Relaxed surfaces of Pd3Zn23 (Pm)

Miller indices refer to the conventional cell with roughly a = 9.8 Å, b = 4.3 Å, c = 9.8 Å, beta = 120.0°. A slab's termination, or an adsorbate's site, needn't be the most stable one. Unless it was free, the lattice is the bulk crystal's, which may come from another functional.

A (010) slab (6 Pd and 46 Zn atoms), relaxed in RPBE with the first 26 atoms held:
52
Lattice="10.1876 0 0 5.1033 8.7961 0 0 0 20.9261" pbc="T T F"
Zn 7.492 0.674 5.719
Zn 1.883 2.011 5.72
Zn 11.373 4.717 5.732
Zn 5.824 6.157 5.723
Zn 15.226 8.788 5.749
Zn 4.682 1.41 5.784
Zn 6.712 3.366 5.787
Zn 3.937 4.111 5.755
Zn 8.625 5.359 5.764
Zn 10.649 7.451 5.769
Zn 7.902 8.13 5.778
Pd 9.412 2.709 5.966
Pd 13.298 6.717 5.957
Zn 5.882 0.313 8.105
Zn 3.151 0.942 8.105
Zn 10.503 1.561 8.105
Zn 7.827 2.266 8.105
Pd 5.112 2.947 8.105
Zn 2.414 3.554 8.105
Zn 9.799 4.26 8.105
Zn 6.978 4.987 8.105
Zn 4.314 5.617 8.105
Zn 11.767 6.281 8.105
Zn 9.066 6.976 8.105
Zn 6.325 7.733 8.105
Zn 13.699 8.247 8.105
Zn 7.52 0.646 10.344
Pd 9.421 2.729 10.344
Zn 6.696 3.396 10.346
Zn 11.389 4.716 10.344
Zn 4.698 1.38 10.363
Zn 1.889 2.017 10.375
Zn 3.927 4.09 10.359
Zn 8.611 5.387 10.361
Zn 5.853 6.193 10.374
Pd 13.299 6.734 10.357
Zn 10.63 7.461 10.359
Zn 7.89 8.137 10.382
Zn 15.247 8.791 10.355
Pd 5.104 2.949 12.489
Zn 5.89 0.308 12.745
Zn 3.177 0.943 12.73
Zn 10.508 1.561 12.688
Zn 7.804 2.275 12.671
Zn 9.813 4.278 12.659
Zn 6.998 4.943 12.745
Zn 4.328 5.605 12.685
Zn 11.763 6.293 12.662
Zn 9.053 6.99 12.701
Zn 13.723 8.297 12.712
Zn 2.408 3.58 12.778
Zn 6.3 7.736 12.758

A (010) slab (6 Pd and 46 Zn atoms), relaxed in RPBE with the first 26 atoms held:
52
Lattice="10.1876 0 0 5.1033 8.7961 0 0 0 20.9261" pbc="T T F"
Zn 5.88 0.305 5.72
Zn 2.409 3.572 5.692
Zn 6.996 4.941 5.724
Zn 6.305 7.732 5.729
Zn 13.718 8.284 5.748
Zn 3.171 0.939 5.75
Zn 10.505 1.555 5.776
Zn 7.797 2.268 5.776
Zn 9.81 4.274 5.8
Zn 4.33 5.598 5.776
Zn 11.76 6.288 5.798
Zn 9.053 6.985 5.787
Pd 5.1 2.945 5.952
Zn 7.514 0.646 8.105
Zn 4.697 1.414 8.105
Zn 1.869 2.008 8.105
Pd 9.396 2.727 8.105
Zn 6.674 3.373 8.105
Zn 3.95 4.074 8.105
Zn 11.392 4.701 8.105
Zn 8.605 5.369 8.105
Zn 5.848 6.186 8.105
Pd 13.305 6.707 8.105
Zn 10.653 7.469 8.105
Zn 7.905 8.137 8.105
Zn 15.231 8.787 8.105
Zn 7.816 2.251 10.34
Pd 5.097 2.93 10.33
Zn 4.329 5.612 10.35
Zn 5.861 0.291 10.358
Zn 3.153 0.914 10.368
Zn 10.545 1.536 10.365
Zn 2.402 3.531 10.364
Zn 9.792 4.28 10.351
Zn 6.977 4.983 10.365
Zn 11.739 6.285 10.352
Zn 9.048 6.987 10.371
Zn 6.347 7.709 10.395
Zn 13.709 8.272 10.366
Pd 9.412 2.703 12.476
Pd 13.294 6.712 12.49
Zn 7.484 0.673 12.738
Zn 4.685 1.411 12.681
Zn 6.706 3.357 12.666
Zn 3.936 4.105 12.699
Zn 11.373 4.71 12.723
Zn 8.623 5.35 12.709
Zn 10.648 7.441 12.707
Zn 7.905 8.124 12.725
Zn 15.222 8.782 12.728
Zn 1.885 2.004 12.76
Zn 5.816 6.144 12.758

A (010) slab with H added as an adsorbate (1 H, 6 Pd and 46 Zn atoms), relaxed in RPBE with the first 26 atoms held:
53
Lattice="5.0842 -8.7961 0 5.1033 8.7961 0 0 0 20.9261" pbc="T T F"
Zn 6.27 -4.079 5.732
Zn 10.122 -0.008 5.749
Zn 7.492 0.674 5.719
Zn 1.883 2.011 5.72
Zn 5.824 6.157 5.723
Zn 3.521 -3.437 5.764
Zn 5.546 -1.345 5.769
Zn 2.798 -0.666 5.778
Zn 4.682 1.41 5.784
Zn 6.712 3.366 5.787
Zn 3.937 4.111 5.755
Pd 4.309 -6.087 5.966
Pd 8.195 -2.079 5.957
Zn 5.4 -7.235 8.105
Zn 4.695 -4.536 8.105
Zn 6.664 -2.515 8.105
Zn 3.963 -1.82 8.105
Zn 1.222 -1.063 8.105
Zn 8.596 -0.549 8.105
Zn 5.882 0.313 8.105
Zn 3.151 0.942 8.105
Zn 7.827 2.266 8.105
Pd 5.112 2.947 8.105
Zn 2.414 3.554 8.105
Zn 6.978 4.987 8.105
Zn 4.314 5.617 8.105
Zn 6.704 3.395 10.329
Pd 4.293 -6.05 10.397
Zn 6.33 -4.079 10.371
Pd 8.203 -2.039 10.366
Zn 5.507 -1.349 10.413
Zn 10.144 0.007 10.413
Zn 7.488 0.642 10.387
Zn 4.702 1.4 10.444
Zn 1.877 2.026 10.427
Zn 3.957 4.081 10.409
Zn 5.867 6.204 10.416
Zn 3.51 -3.399 10.454
Zn 2.792 -0.64 10.464
Pd 5.215 2.991 12.576
Zn 4.824 -4.526 12.693
Zn 6.685 -2.497 12.717
Zn 7.905 2.168 12.683
Zn 4.295 5.653 12.719
Zn 5.462 -7.216 12.778
Zn 3.963 -1.81 12.848
Zn 8.618 -0.497 12.781
Zn 5.885 0.245 12.809
Zn 3.212 0.961 12.846
Zn 2.491 3.584 12.829
Zn 7.011 5.145 12.769
Zn 1.182 -1.018 12.886
H 6.697 3.39 13.503

A (010) slab with H added as an adsorbate (1 H, 6 Pd and 46 Zn atoms), relaxed in RPBE with the first 26 atoms held:
53
Lattice="5.0842 -8.7961 0 5.1033 8.7961 0 0 0 20.9261" pbc="T T F"
Zn 6.27 -4.079 5.732
Zn 10.122 -0.008 5.749
Zn 7.492 0.674 5.719
Zn 1.883 2.011 5.72
Zn 5.824 6.157 5.723
Zn 3.521 -3.437 5.764
Zn 5.546 -1.345 5.769
Zn 2.798 -0.666 5.778
Zn 4.682 1.41 5.784
Zn 6.712 3.366 5.787
Zn 3.937 4.111 5.755
Pd 4.309 -6.087 5.966
Pd 8.195 -2.079 5.957
Zn 5.4 -7.235 8.105
Zn 4.695 -4.536 8.105
Zn 6.664 -2.515 8.105
Zn 3.963 -1.82 8.105
Zn 1.222 -1.063 8.105
Zn 8.596 -0.549 8.105
Zn 5.882 0.313 8.105
Zn 3.151 0.942 8.105
Zn 7.827 2.266 8.105
Pd 5.112 2.947 8.105
Zn 2.414 3.554 8.105
Zn 6.978 4.987 8.105
Zn 4.314 5.617 8.105
Pd 4.298 -6.044 10.351
Zn 6.299 -4.075 10.412
Zn 3.531 -3.395 10.413
Pd 8.218 -2.077 10.412
Zn 5.531 -1.297 10.404
Zn 2.783 -0.673 10.448
Zn 10.154 0.013 10.414
Zn 7.527 0.648 10.379
Zn 4.696 1.403 10.439
Zn 1.889 2.027 10.438
Zn 6.678 3.381 10.397
Zn 3.932 4.098 10.354
Zn 5.887 6.182 10.433
Pd 5.054 3.026 12.584
Zn 4.717 -4.503 12.739
Zn 6.643 -2.436 12.708
Zn 7.795 2.303 12.721
Zn 4.371 5.751 12.707
Zn 5.378 -7.239 12.765
Zn 3.955 -1.784 12.825
Zn 8.591 -0.446 12.786
Zn 5.88 0.361 12.821
Zn 3.167 0.913 12.816
Zn 2.256 3.518 12.827
Zn 7.073 4.955 12.808
Zn 1.219 -1.068 12.877
H 3.981 4.08 13.534

A (010) slab with CO added as an adsorbate (1 C, 1 O, 6 Pd and 46 Zn atoms), relaxed in RPBE with the first 26 atoms held:
54
Lattice="5.0842 -8.7961 0 5.1033 8.7961 0 0 0 20.9261" pbc="T T F"
Zn 1.202 -1.064 5.729
Zn 8.615 -0.512 5.748
Zn 5.88 0.305 5.72
Zn 2.409 3.572 5.692
Zn 6.996 4.941 5.724
Zn 5.402 -7.241 5.776
Zn 4.707 -4.522 5.8
Zn 6.657 -2.508 5.798
Zn 3.949 -1.811 5.787
Zn 3.171 0.939 5.75
Zn 7.797 2.268 5.776
Zn 4.33 5.598 5.776
Pd 5.1 2.945 5.952
Pd 4.292 -6.069 8.105
Zn 6.289 -4.096 8.105
Zn 3.502 -3.427 8.105
Pd 8.202 -2.089 8.105
Zn 5.55 -1.327 8.105
Zn 2.802 -0.659 8.105
Zn 10.127 -0.01 8.105
Zn 7.514 0.646 8.105
Zn 4.697 1.414 8.105
Zn 1.869 2.008 8.105
Zn 6.674 3.373 8.105
Zn 3.95 4.074 8.105
Zn 5.848 6.186 8.105
Pd 5.089 2.915 10.322
Zn 5.422 -7.26 10.378
Zn 4.683 -4.505 10.374
Zn 6.671 -2.499 10.441
Zn 3.934 -1.824 10.401
Zn 1.245 -1.079 10.417
Zn 5.883 0.288 10.376
Zn 3.155 0.898 10.444
Zn 7.816 2.258 10.351
Zn 2.379 3.518 10.37
Zn 6.958 4.985 10.373
Zn 4.276 5.625 10.434
Zn 8.606 -0.558 10.462
Pd 4.296 -6.085 12.509
Zn 5.065 -8.748 12.729
Zn 6.225 -4.141 12.713
Zn 5.482 -1.311 12.694
Zn 7.482 0.739 12.739
Zn 6.701 3.361 12.705
Zn 3.964 4.007 12.66
Zn 5.888 6.116 12.732
Zn 3.516 -3.447 12.776
Pd 8.179 -2.125 12.813
Zn 2.766 -0.684 12.818
Zn 4.713 1.388 12.753
Zn 1.892 2.022 12.839
C 8.18 -2.061 14.756
O 8.18 -2.048 15.911

A (010) slab with CO added as an adsorbate (1 C, 1 O, 6 Pd and 46 Zn atoms), relaxed in RPBE with the first 26 atoms held:
54
Lattice="5.0842 -8.7961 0 5.1033 8.7961 0 0 0 20.9261" pbc="T T F"
Zn 6.27 -4.079 5.732
Zn 10.122 -0.008 5.749
Zn 7.492 0.674 5.719
Zn 1.883 2.011 5.72
Zn 5.824 6.157 5.723
Zn 3.521 -3.437 5.764
Zn 5.546 -1.345 5.769
Zn 2.798 -0.666 5.778
Zn 4.682 1.41 5.784
Zn 6.712 3.366 5.787
Zn 3.937 4.111 5.755
Pd 4.309 -6.087 5.966
Pd 8.195 -2.079 5.957
Zn 5.4 -7.235 8.105
Zn 4.695 -4.536 8.105
Zn 6.664 -2.515 8.105
Zn 3.963 -1.82 8.105
Zn 1.222 -1.063 8.105
Zn 8.596 -0.549 8.105
Zn 5.882 0.313 8.105
Zn 3.151 0.942 8.105
Zn 7.827 2.266 8.105
Pd 5.112 2.947 8.105
Zn 2.414 3.554 8.105
Zn 6.978 4.987 8.105
Zn 4.314 5.617 8.105
Pd 4.312 -6.055 10.335
Zn 7.513 0.64 10.349
Zn 6.297 -4.08 10.361
Zn 3.507 -3.41 10.387
Pd 8.201 -2.066 10.352
Zn 5.525 -1.336 10.385
Zn 2.787 -0.673 10.419
Zn 10.139 0.001 10.412
Zn 1.88 2.022 10.396
Zn 6.654 3.379 10.43
Zn 3.962 4.063 10.45
Zn 5.864 6.2 10.391
Zn 4.708 1.431 10.473
Zn 7.87 2.247 12.638
Zn 5.427 -7.225 12.749
Zn 4.708 -4.522 12.709
Zn 6.662 -2.493 12.708
Zn 5.919 0.232 12.732
Zn 3.109 0.897 12.735
Zn 2.333 3.595 12.747
Zn 7.047 4.996 12.719
Zn 4.307 5.677 12.665
Zn 3.944 -1.809 12.792
Zn 1.18 -1.096 12.845
Zn 8.61 -0.474 12.765
Pd 5.1 2.93 12.842
C 5.114 2.951 14.788
O 5.126 2.952 15.943
